Relaxed structures from a DFT study of interstitial O near the interface of amorphous Al2O3 on amorphous InGaZn4O7

They can include metastable forms and reference structures, such as a clean host or a free molecule. Learned potentials proposed many of the starting structures, and made any amorphous part.

A periodic cell (Al52Ga11In11O156Zn44, charge -2), relaxed in r2SCAN:
274
Lattice="11 0 0 0 11 0 0 0 25.5228" pbc="T T T"
Al 3.567 1.388 0.087
O 5.339 3.614 0.078
Zn 3.394 4.346 0.094
Zn 0.577 1.387 0.157
O 8.535 7.815 0.169
Zn 2.173 6.973 0.379
Zn 10.49 7.824 0.437
Zn 5.091 8.725 0.445
Ga 6.617 0.596 0.526
Al 10.653 4.458 0.519
In 7.542 5.899 0.604
O 7.026 9.83 0.587
O 3.213 8.905 0.769
Zn 8.761 2.212 1.349
O 3.315 5.814 1.282
O 6.086 7.389 1.487
O 1.052 4.151 1.739
O 10.565 1.372 1.806
O 3.834 1.88 1.783
O 9.571 3.84 1.905
O 6.92 1.537 2.091
O 1.039 7.543 2.126
In 7.845 8.523 2.128
In 5.558 3.28 2.28
O 7.034 4.729 2.255
Zn 4.673 6.535 2.439
Zn 1.744 5.67 2.588
O 8.974 6.72 2.58
Zn 2.486 8.857 2.613
Zn 10.851 10.834 2.827
Zn 0.228 2.917 2.983
O 9.631 9.368 3.023
O 1.787 10.595 3.147
Ga 3.076 0.948 3.195
O 4.573 4.871 3.454
Zn 10.566 7.609 3.482
In 8.728 4.851 3.553
O 3.884 7.92 3.677
O 7.046 9.668 3.656
O 4.509 0.016 3.874
Zn 6.401 0.732 3.854
O 2.147 2.246 4.221
O 5.614 2.554 4.383
Zn 5.378 8.98 4.42
O 1.934 5.512 4.543
Ga 8.739 10.043 4.635
O 10.224 3.394 4.684
O 10.396 0.164 4.849
In 3.331 3.856 4.842
Zn 5.708 5.674 4.832
O 0.928 8.316 4.887
O 9.882 6.349 5.138
Zn 2.653 7.318 5.095
Zn 1.126 10.232 5.16
O 7.546 4.991 5.319
O 7.77 0.497 5.361
O 6.356 7.339 5.518
In 0.302 4.873 5.742
Zn 4.338 0.426 5.774
Zn 9.463 1.642 5.86
Ga 8.127 6.875 5.927
O 8.876 8.713 5.917
O 2.471 0.16 6.246
In 6.476 3.233 6.211
O 4.668 4.624 6.198
O 5.225 9.728 6.22
Zn 1.387 1.746 6.263
In 10.731 7.958 6.61
O 1.827 3.627 6.662
O 3.27 7.744 6.877
Zn 6.765 10.797 6.909
O 5.452 1.439 7.057
O 8.252 2.478 7.179
Zn 5.312 8.086 7.192
O 10.852 1.57 7.481
O 0.572 6.172 7.46
Zn 2.756 9.583 7.512
O 0.766 9.429 7.587
O 8.711 6.882 7.766
Zn 4.698 5.074 8.074
Zn 2.344 6.759 8.239
O 6.29 4.03 8.274
Zn 9.768 2.874 8.511
Ga 1.98 3.724 8.513
O 5.604 6.764 8.543
O 6.877 9.736 8.504
Zn 4.26 1.166 8.558
Zn 0.157 10.97 8.567
Zn 7.036 2.318 8.792
Zn 7.335 5.645 8.837
Zn 10.274 5.723 8.943
O 3.909 10.278 8.931
O 2.751 2.192 9.088
O 3.081 5.089 9.146
In 8.423 8.54 9.137
O 8.827 4.488 9.348
O 0.41 3.963 9.422
O 9.607 10.185 9.679
O 2.431 7.715 9.877
O 5.727 1.395 9.954
O 8.631 2.049 10.07
Zn 5.76 10.255 10.088
O 1.238 0.01 10.235
O 10.465 7.148 10.257
O 7.561 7.122 10.421
Zn 5.562 7.321 10.389
In 2.896 9.624 10.689
Ga 8.617 0.375 10.815
In 2.201 1.722 11.046
Ga 1.112 7.276 11.046
Ga 8.463 3.69 11.082
Zn 3.482 5.124 11.184
O 4.812 8.868 11.273
Zn 10.862 10.031 11.339
Ga 5.467 2.468 11.401
O 6.648 3.905 11.357
Zn 0.432 4.407 11.36
O 7.223 10.402 11.389
O 3.804 3.238 11.712
Zn 9.002 6.958 11.723
O 9.631 4.948 11.845
O 3.516 0.316 11.851
O 4.956 6.154 11.925
O 1.212 8.831 12.03
O 1.714 5.78 12.051
O 9.838 0.428 12.186
O 0.757 2.688 12.194
O 9.395 8.637 12.664
Zn 6.482 5.313 12.751
O 8.47 2.643 12.89
Zn 4.736 7.839 12.979
Zn 7.753 9.581 13.036
O 5.676 1.6 13.141
Ga 10.197 1.994 13.132
Al 4.153 0.545 13.447
O 7.998 6.227 13.619
Zn 0.018 8.607 13.661
Zn 9.669 5.292 13.789
Zn 4.272 3.317 13.906
O 3.006 7.538 13.876
Al 1.99 6.082 14.02
Ga 7.113 2.441 14.111
O 6.322 8.306 14.123
Zn 1.576 2.686 14.177
O 2.698 4.445 14.242
O 0.214 6.689 14.228
O 3.213 1.681 14.304
O 6.163 4.081 14.314
O 4.224 9.986 14.349
O 0.196 1.261 14.438
O 10.525 3.746 14.402
O 7.205 10.606 14.628
O 1.232 9.634 14.825
Al 2.85 8.926 14.94
Al 7.559 7.301 14.975
Al 5.776 9.744 15.269
Al 0.355 10.997 15.559
O 7.779 1.885 15.765
O 9.018 7.829 15.851
Al 8.112 0.179 15.986
Al 5.866 4.764 16.04
O 4.333 5.707 16.008
O 1.808 6.019 15.996
O 9.702 10.425 15.965
O 4.573 3.258 16.14
Al 10.744 3.789 16.119
Al 2.967 4.425 16.136
Al 0.172 6.719 16.054
O 1.479 3.257 16.261
O 6.823 6.36 16.25
O 5.306 0.16 16.56
O 10.077 5.432 16.595
O 3.164 8.427 16.589
O 6.318 8.887 16.724
O 7.367 4.146 16.963
Al 9.709 8.965 16.974
O 0.894 0.529 17.064
Al 4.811 1.79 17.085
O 0.314 8.203 17.061
O 9.83 2.865 17.233
Al 3.476 6.484 17.407
Al 1.598 1.996 17.531
Al 7.933 2.537 17.523
Al 8.487 5.394 17.521
O 7.708 10.995 17.725
Al 6.38 7.458 17.822
Al 1.903 8.659 17.832
O 3.266 1.529 17.934
O 3.044 4.719 17.927
Al 6.043 10.247 17.998
O 6.136 2.331 18.197
O 4.986 6.549 18.446
O 7.745 6.61 18.591
O 2.392 7.199 18.623
O 9.44 9.408 18.672
O 2.191 10.039 18.841
O 1.062 2.935 18.919
O 8.758 1.889 19.077
Al 10.161 3.075 19.087
O 9.111 4.565 19.071
O 5.939 8.818 19.1
Al 8.905 0.126 19.241
O 5.059 0.135 19.344
Al 3.301 0.345 19.262
Al 2.475 4.19 19.491
Al 5.693 3.086 19.714
O 6.404 4.681 20.043
O 1.086 5.306 20.028
O 3.894 3.09 20.093
Al 5.146 5.925 20.097
O 0.688 8.405 20.129
Al 9.96 8.469 20.066
Al 8.143 5.604 20.164
O 10.639 0.243 20.255
Al 1.981 6.959 20.334
Al 1.147 10.13 20.433
O 9.335 6.943 20.486
O 7.71 10.807 20.546
O 3.514 5.57 20.629
Al 4.995 8.637 20.596
O 2.42 0.4 20.801
Al 6.068 0.343 20.905
O 10.48 3.041 20.913
O 3.258 8.334 20.976
O 5.858 2.072 21.148
O 5.809 7.149 21.208
Al 0.508 4.391 21.39
Al 10.698 1.443 21.644
O 9.44 9.157 21.62
O 5.253 9.977 21.684
Al 4.199 2.627 21.845
O 2.11 3.76 22.008
O 8.278 5.543 22.03
O 1.766 6.639 22.136
Al 8.97 7.284 22.209
Al 8.382 10.492 22.213
O 0.908 10.031 22.364
O 9.183 1.14 22.48
Al 3.209 5.327 22.521
Al 2.308 0.305 22.6
O 3.919 1.149 22.782
O 4.636 4.08 22.798
Al 2.901 8.064 22.756
O 1.023 1.594 22.875
O 10.717 4.851 22.899
O 6.797 0.333 22.976
O 4.141 6.83 23.148
Al 5.906 7.206 23.131
O 7.579 7.899 23.064
O 10.381 7.489 23.29
O 7.488 3.385 23.394
Al 8.911 4.589 23.353
Al 10.59 9.289 23.419
Al 5.019 10.568 23.42
Al 7.868 1.677 23.534
O 3.217 9.835 23.482
Al 1.504 3.26 23.747
Al 0.739 6.316 23.689
O 8.937 9.956 23.868
Al 5.94 4.164 24.029
O 2.172 5.064 24.066
O 5.719 8.893 24.126
O 1.882 7.859 24.232
O 6.374 5.849 24.27
Al 7.655 8.94 24.568
O 2.828 2.713 24.793
O 0.121 3.101 24.918
Al 2.088 9.565 25.03
O 5.006 0.449 25.117
O 9.039 4.867 25.073
O 0.258 9.499 25.123
O 8.028 1.469 25.244
O 2.155 0.311 25.466
O 0.28 6.098 25.472

A periodic cell (Al52Ga11In11O156Zn44, charge -1, net moment 1 μB), relaxed in r2SCAN:
274
Lattice="11 0 0 0 11 0 0 0 25.5228" pbc="T T T"
Zn 3.495 4.378 0.011
Al 3.602 1.377 0.052
O 5.387 3.681 0.067
Zn 0.609 1.395 0.17
O 8.537 7.793 0.183
Al 10.605 4.497 0.411
Zn 2.199 6.964 0.368
Zn 10.503 7.844 0.428
Zn 5.103 8.709 0.435
Ga 6.646 0.577 0.531
In 7.524 5.88 0.582
O 7.019 9.801 0.6
O 3.22 8.867 0.776
O 3.189 5.712 1.347
Zn 8.796 2.179 1.395
O 6.064 7.312 1.476
O 3.929 1.857 1.733
O 10.597 1.404 1.84
O 9.579 3.908 1.845
O 0.782 4.196 1.851
O 6.967 1.503 2.11
O 0.992 7.567 2.105
In 7.821 8.491 2.14
O 7.226 4.537 2.178
In 5.593 3.248 2.278
Zn 4.589 6.532 2.423
Zn 1.623 5.718 2.612
O 8.947 6.717 2.631
Zn 2.455 8.87 2.622
Zn 10.843 10.818 2.826
O 9.602 9.378 3.009
Ga 3.1 0.941 3.123
Zn 0.378 2.766 3.142
O 1.78 10.616 3.137
O 4.683 4.877 3.432
Zn 10.542 7.642 3.501
In 8.79 4.863 3.624
O 3.859 7.913 3.666
O 7.023 9.632 3.669
Zn 6.405 0.696 3.849
O 4.506 10.998 3.84
O 2.188 2.338 3.972
O 5.565 2.52 4.395
Zn 5.335 8.987 4.439
O 1.945 5.499 4.534
O 10.207 3.424 4.646
Ga 8.72 10.032 4.641
O 10.355 0.171 4.841
In 3.356 3.836 4.793
Zn 5.694 5.727 4.87
O 0.934 8.358 4.864
Zn 2.639 7.323 5.101
O 9.904 6.33 5.163
Zn 1.097 10.31 5.208
O 7.529 5.014 5.324
O 7.736 0.467 5.381
O 6.358 7.373 5.564
Zn 4.361 0.514 5.719
In 0.325 4.839 5.759
Zn 9.473 1.595 5.914
O 8.899 8.696 5.912
Ga 8.13 6.88 5.952
O 2.505 0.222 6.227
In 6.475 3.242 6.198
O 4.647 4.626 6.176
O 5.134 9.757 6.225
In 10.761 7.952 6.598
O 1.813 3.592 6.673
O 3.286 7.738 6.868
Zn 6.714 10.787 6.916
Zn 1.546 1.651 6.982
O 5.454 1.457 7.068
O 8.251 2.5 7.157
Zn 5.356 8.135 7.239
Zn 2.837 9.6 7.449
O 0.589 6.169 7.466
O 0.802 9.475 7.503
O 10.75 1.497 7.608
O 8.708 6.871 7.785
Zn 4.705 5.102 8.044
Zn 2.353 6.798 8.243
O 6.281 4.035 8.255
Ga 1.983 3.837 8.528
O 6.796 9.651 8.47
Zn 4.261 1.186 8.573
Zn 9.733 2.879 8.553
O 5.602 6.767 8.557
Zn 0.068 10.847 8.631
Zn 7.019 2.327 8.781
O 2.6 2.132 8.9
Zn 7.321 5.632 8.861
Zn 10.256 5.735 8.949
O 3.878 10.306 8.947
O 3.116 5.125 9.157
In 8.369 8.509 9.161
O 0.412 4 9.436
O 8.817 4.48 9.367
O 9.54 10.146 9.709
O 5.704 1.401 9.946
O 2.387 7.728 9.881
O 8.579 2.045 10.079
Zn 5.715 10.241 10.085
O 10.439 7.154 10.265
O 1.185 10.981 10.256
Zn 5.532 7.299 10.408
O 7.532 7.093 10.451
In 2.86 9.62 10.701
Ga 8.572 0.376 10.829
In 2.156 1.714 10.975
Ga 8.432 3.688 11.105
Ga 1.083 7.275 11.061
Zn 3.464 5.122 11.224
O 4.777 8.857 11.271
Ga 5.422 2.485 11.388
O 6.612 3.914 11.359
Zn 0.409 4.41 11.383
Zn 10.806 10.004 11.402
O 7.182 10.384 11.375
O 3.721 3.202 11.553
Zn 8.985 6.955 11.745
O 3.483 0.329 11.827
O 9.608 4.948 11.855
O 4.935 6.148 11.951
O 1.698 5.78 12.057
O 1.194 8.823 12.051
O 9.791 0.43 12.196
O 0.734 2.672 12.168
O 9.391 8.652 12.662
Zn 6.471 5.318 12.767
O 8.454 2.648 12.885
Zn 4.728 7.846 12.989
Zn 7.734 9.579 13.03
O 5.636 1.633 13.132
Ga 10.185 1.996 13.131
Al 4.122 0.544 13.425
O 7.992 6.237 13.621
Zn 0.005 8.598 13.69
Zn 9.658 5.291 13.801
O 2.998 7.537 13.877
Zn 4.297 3.279 14.02
Al 1.99 6.078 14.017
Ga 7.105 2.436 14.109
Zn 1.572 2.691 14.145
O 6.324 8.32 14.116
O 2.715 4.437 14.224
O 0.207 6.682 14.226
O 3.195 1.671 14.306
O 6.173 4.083 14.327
O 4.218 9.99 14.335
O 0.197 1.259 14.425
O 10.523 3.739 14.39
O 7.196 10.631 14.612
O 1.23 9.634 14.833
Al 2.848 8.927 14.937
Al 7.558 7.315 14.977
Al 5.772 9.76 15.261
Al 0.356 0.004 15.555
O 7.781 1.891 15.76
O 9.027 7.83 15.845
Al 8.115 0.184 15.975
Al 5.877 4.777 16.049
O 4.335 5.705 16.002
O 1.805 6.01 15.982
O 9.702 10.425 15.954
O 4.574 3.255 16.143
Al 10.745 3.779 16.109
Al 2.953 4.438 16.135
Al 0.172 6.715 16.052
O 6.819 6.37 16.245
O 1.481 3.258 16.253
O 5.307 0.161 16.554
O 10.081 5.424 16.583
O 3.172 8.423 16.584
O 6.338 8.898 16.709
O 7.372 4.152 16.97
Al 9.716 8.969 16.969
O 0.887 0.534 17.064
Al 4.814 1.788 17.09
O 0.319 8.198 17.061
O 9.831 2.863 17.232
Al 3.493 6.493 17.404
Al 1.6 1.999 17.526
Al 7.937 2.535 17.521
Al 8.505 5.389 17.522
O 7.716 0.011 17.718
Al 6.395 7.466 17.811
Al 1.909 8.66 17.825
O 3.267 1.533 17.931
O 3.051 4.728 17.921
Al 6.057 10.251 17.986
O 6.14 2.333 18.196
O 5.001 6.556 18.438
O 7.76 6.614 18.579
O 2.404 7.203 18.618
O 9.45 9.42 18.667
O 2.199 10.041 18.833
O 1.068 2.941 18.915
O 8.762 1.897 19.084
Al 10.168 3.076 19.085
O 9.131 4.573 19.072
O 5.955 8.824 19.089
Al 8.917 0.135 19.236
O 5.069 0.134 19.332
Al 3.31 0.345 19.251
Al 2.483 4.191 19.48
Al 5.704 3.092 19.711
O 6.416 4.687 20.038
O 1.102 5.309 20.029
O 3.904 3.096 20.087
Al 8.156 5.619 20.149
Al 5.161 5.932 20.087
O 0.702 8.409 20.127
Al 9.974 8.485 20.061
O 10.656 0.246 20.253
Al 1.992 6.965 20.326
Al 1.164 10.134 20.426
O 9.342 6.962 20.477
O 7.727 10.81 20.547
O 3.531 5.577 20.624
Al 5.009 8.646 20.583
O 2.44 0.404 20.796
Al 6.081 0.345 20.881
O 10.491 3.039 20.918
O 3.274 8.343 20.971
O 5.863 2.069 21.142
O 5.823 7.159 21.198
Al 0.525 4.386 21.383
Al 10.716 1.439 21.644
O 9.465 9.169 21.627
O 5.271 9.985 21.677
Al 4.206 2.625 21.835
O 2.129 3.761 22.009
O 8.289 5.551 22.009
O 1.784 6.645 22.13
Al 8.987 7.293 22.199
Al 8.391 10.491 22.217
O 0.932 10.032 22.36
O 9.209 1.132 22.494
Al 3.229 5.335 22.502
Al 2.327 0.303 22.592
Al 2.92 8.071 22.748
O 3.928 1.157 22.794
O 4.651 4.078 22.789
O 1.044 1.593 22.881
O 10.736 4.854 22.893
O 6.819 0.33 22.988
O 4.159 6.834 23.144
Al 5.923 7.215 23.108
O 7.597 7.906 23.053
Al 8.925 4.583 23.305
O 10.396 7.495 23.285
O 7.514 3.373 23.371
Al 10.602 9.298 23.405
Al 5.048 10.569 23.411
Al 7.894 1.667 23.546
O 3.237 9.838 23.488
Al 1.535 3.257 23.738
Al 0.76 6.331 23.669
O 8.948 9.952 23.88
Al 5.977 4.17 23.988
O 2.206 5.072 24.062
O 5.736 8.886 24.122
O 6.398 5.855 24.236
O 1.901 7.857 24.23
Al 7.671 8.925 24.569
O 2.844 2.72 24.81
O 0.158 3.109 24.921
O 9.03 4.873 25.026
Al 2.106 9.561 25.029
O 5.045 0.445 25.101
O 0.277 9.507 25.113
O 8.05 1.479 25.264
O 0.293 6.104 25.45
O 2.182 0.305 25.493

A periodic cell (Al52Ga11In11O156Zn44), relaxed in r2SCAN:
274
Lattice="11 0 0 0 11 0 0 0 25.5228" pbc="T T T"
Al 3.581 1.358 0.002
O 5.365 3.702 0.064
Zn 0.62 1.386 0.193
O 8.558 7.796 0.191
Al 10.621 4.589 0.415
Zn 2.224 6.976 0.387
Zn 5.09 8.678 0.404
Ga 6.578 0.505 0.507
In 7.501 5.945 0.479
Zn 10.533 7.89 0.471
O 6.975 9.738 0.598
O 3.211 8.848 0.77
Zn 8.743 1.95 1.427
O 3.055 5.625 1.402
O 6.038 7.243 1.447
O 3.904 1.817 1.687
O 10.574 1.507 1.875
O 7.252 4.428 1.982
O 6.856 1.408 2.094
O 8.538 3.741 2.141
O 0.951 7.612 2.09
In 5.533 3.154 2.241
O 0.045 4.481 2.167
In 7.795 8.461 2.156
Zn 4.502 6.516 2.39
Zn 1.473 5.717 2.623
Zn 2.432 8.89 2.63
O 8.922 6.715 2.689
Zn 10.842 10.872 2.861
O 9.575 9.434 2.954
Ga 3.087 0.933 3.105
O 1.756 10.644 3.097
Zn 0.414 2.803 3.202
O 4.811 4.867 3.351
Zn 10.538 7.729 3.522
O 3.852 7.911 3.635
O 6.999 9.605 3.671
In 9.132 4.923 3.768
O 4.477 10.986 3.832
Zn 6.375 0.649 3.856
O 2.229 2.419 3.865
O 5.514 2.513 4.391
O 2.01 5.482 4.507
Zn 5.31 8.975 4.454
Ga 8.707 10.042 4.62
O 10.351 0.174 4.84
O 10.331 3.382 4.786
In 3.458 3.843 4.757
Zn 5.792 5.744 4.798
O 0.95 8.368 4.86
Zn 2.654 7.323 5.094
O 10.032 6.301 5.206
O 7.618 5.035 5.263
Zn 1.062 10.309 5.312
O 7.726 0.472 5.354
O 6.387 7.381 5.569
Zn 4.381 0.56 5.705
In 0.48 4.834 5.849
O 8.964 8.657 5.811
Zn 9.526 1.616 5.922
Ga 8.16 6.892 5.955
O 4.738 4.674 6.122
O 2.529 0.268 6.2
In 6.525 3.258 6.176
O 5.123 9.779 6.222
In 10.794 7.94 6.632
O 1.964 3.594 6.705
O 3.324 7.748 6.848
Zn 6.719 10.813 6.913
O 5.48 1.483 7.059
Zn 1.613 1.666 7.055
O 8.277 2.491 7.141
Zn 5.42 8.164 7.25
O 0.834 9.535 7.423
Zn 2.92 9.623 7.404
O 0.667 6.188 7.509
O 10.796 1.519 7.612
O 8.784 6.922 7.771
Zn 4.763 5.13 7.999
O 6.335 4.057 8.22
Zn 2.443 6.814 8.257
O 6.82 9.631 8.432
Zn 4.308 1.195 8.583
Zn 9.771 2.889 8.552
Ga 2.069 3.849 8.572
O 5.653 6.782 8.552
Zn 0.113 10.857 8.634
Zn 7.052 2.352 8.778
O 2.645 2.13 8.93
Zn 7.369 5.645 8.87
O 3.915 10.314 8.937
Zn 10.313 5.742 8.98
O 3.207 5.143 9.165
In 8.397 8.528 9.2
O 0.476 4.018 9.439
O 8.867 4.487 9.351
O 9.584 10.163 9.69
O 5.752 1.406 9.943
O 2.403 7.75 9.879
O 8.613 2.056 10.068
Zn 5.744 10.236 10.07
O 10.465 7.177 10.272
O 1.218 10.985 10.257
O 7.568 7.079 10.446
Zn 5.564 7.293 10.411
In 2.894 9.627 10.697
Ga 8.61 0.387 10.816
In 2.183 1.713 11.002
Ga 8.464 3.692 11.104
Ga 1.111 7.288 11.07
Zn 3.502 5.129 11.241
O 6.642 3.925 11.335
O 4.809 8.858 11.26
O 7.244 10.334 11.32
Ga 5.456 2.489 11.387
Zn 0.449 4.414 11.396
Zn 10.837 10.016 11.415
O 3.755 3.207 11.564
O 3.527 0.331 11.816
O 9.642 4.95 11.848
Zn 9.014 6.957 11.758
O 4.97 6.156 11.954
O 1.731 5.79 12.054
O 1.227 8.836 12.058
O 9.813 0.442 12.191
O 0.756 2.675 12.175
O 9.422 8.66 12.658
Zn 6.5 5.315 12.764
O 8.467 2.649 12.874
Zn 4.749 7.853 12.987
Zn 7.76 9.584 13.021
O 5.67 1.624 13.118
Ga 10.2 2.005 13.141
Al 4.155 0.543 13.419
O 8.02 6.237 13.612
Zn 0.03 8.596 13.693
Zn 9.682 5.29 13.8
O 3.022 7.539 13.878
Zn 4.309 3.288 14.004
Al 2.013 6.083 14.024
Ga 7.123 2.436 14.105
O 6.353 8.321 14.104
Zn 1.591 2.68 14.156
O 2.721 4.436 14.225
O 0.226 6.676 14.225
O 3.221 1.671 14.289
O 6.184 4.081 14.317
O 4.239 9.986 14.325
O 0.217 1.25 14.422
O 10.521 3.723 14.388
O 7.214 10.634 14.597
O 1.248 9.631 14.841
Al 2.868 8.93 14.937
Al 7.578 7.312 14.97
Al 5.794 9.758 15.248
Al 0.366 10.998 15.558
O 7.793 1.892 15.755
O 9.047 7.82 15.842
Al 8.127 0.185 15.967
Al 5.886 4.773 16.042
O 4.346 5.704 15.998
O 1.825 6.021 15.987
O 9.71 10.42 15.951
O 4.582 3.253 16.136
Al 10.747 3.77 16.108
Al 2.968 4.433 16.132
Al 0.181 6.713 16.053
O 1.486 3.257 16.249
O 6.835 6.365 16.236
O 5.317 0.161 16.541
O 10.092 5.417 16.579
O 3.188 8.427 16.587
O 6.356 8.896 16.697
O 7.376 4.146 16.969
Al 9.725 8.965 16.966
O 0.889 0.528 17.071
Al 4.818 1.785 17.083
O 0.327 8.198 17.062
O 9.837 2.851 17.232
Al 3.489 6.497 17.39
Al 1.6 1.998 17.521
Al 7.937 2.529 17.52
Al 8.509 5.386 17.513
O 7.721 0.015 17.712
Al 6.402 7.461 17.799
Al 1.917 8.663 17.818
O 3.267 1.53 17.922
O 3.057 4.728 17.916
Al 6.059 10.249 17.969
O 6.139 2.328 18.197
O 5.001 6.56 18.43
O 7.757 6.602 18.577
O 2.399 7.201 18.614
O 9.449 9.416 18.665
O 2.196 10.037 18.844
O 1.071 2.939 18.915
O 8.759 1.898 19.088
Al 10.169 3.071 19.081
O 9.14 4.57 19.067
O 5.961 8.824 19.075
Al 8.913 0.134 19.227
Al 3.301 0.351 19.25
O 5.059 0.129 19.318
Al 2.481 4.187 19.464
Al 5.7 3.086 19.713
O 1.103 5.298 20.042
O 3.897 3.091 20.077
O 6.421 4.679 20.05
Al 8.16 5.601 20.145
Al 5.165 5.927 20.071
O 0.695 8.405 20.145
Al 9.966 8.48 20.059
O 10.641 0.243 20.256
Al 1.989 6.962 20.319
Al 1.152 10.137 20.419
O 9.324 6.96 20.474
O 7.723 10.804 20.541
O 3.538 5.572 20.62
Al 5.004 8.641 20.556
O 2.416 0.423 20.797
Al 6.072 0.339 20.854
O 10.49 3.032 20.92
O 3.275 8.331 20.964
O 5.844 2.057 21.146
O 5.829 7.159 21.183
Al 0.537 4.361 21.39
Al 10.699 1.433 21.648
O 9.462 9.159 21.636
O 5.26 9.981 21.653
Al 4.173 2.619 21.825
O 2.147 3.745 22.019
O 8.347 5.512 22.027
O 1.79 6.634 22.127
Al 8.996 7.269 22.197
Al 8.381 10.484 22.206
O 0.911 10.055 22.362
O 9.193 1.126 22.502
Al 3.241 5.327 22.486
Al 2.296 0.317 22.594
Al 2.931 8.062 22.736
O 3.902 1.155 22.799
O 4.652 4.064 22.78
O 1.002 1.616 22.922
O 6.803 0.309 22.983
O 10.78 4.772 22.956
O 4.165 6.822 23.137
Al 5.922 7.211 23.072
O 7.61 7.866 23.067
Al 8.949 4.546 23.338
O 10.408 7.473 23.274
O 7.527 3.355 23.415
Al 10.586 9.289 23.385
Al 5.027 10.553 23.376
Al 7.871 1.636 23.549
O 3.225 9.828 23.471
Al 0.793 6.346 23.669
Al 1.52 3.288 23.752
O 8.934 9.942 23.878
Al 5.968 4.146 23.973
O 2.226 5.082 24.064
O 5.731 8.867 24.092
O 6.404 5.832 24.187
O 1.916 7.846 24.227
Al 7.666 8.912 24.557
O 2.843 2.721 24.792
Al 2.1 9.548 25.006
O 5.007 0.404 25.069
O 0.251 3.167 25.088
O 9.041 4.813 25.104
O 0.273 9.508 25.09
O 8.005 1.4 25.265
O 0.317 6.138 25.443
O 2.161 0.292 25.472
Zn 3.493 4.386 25.512
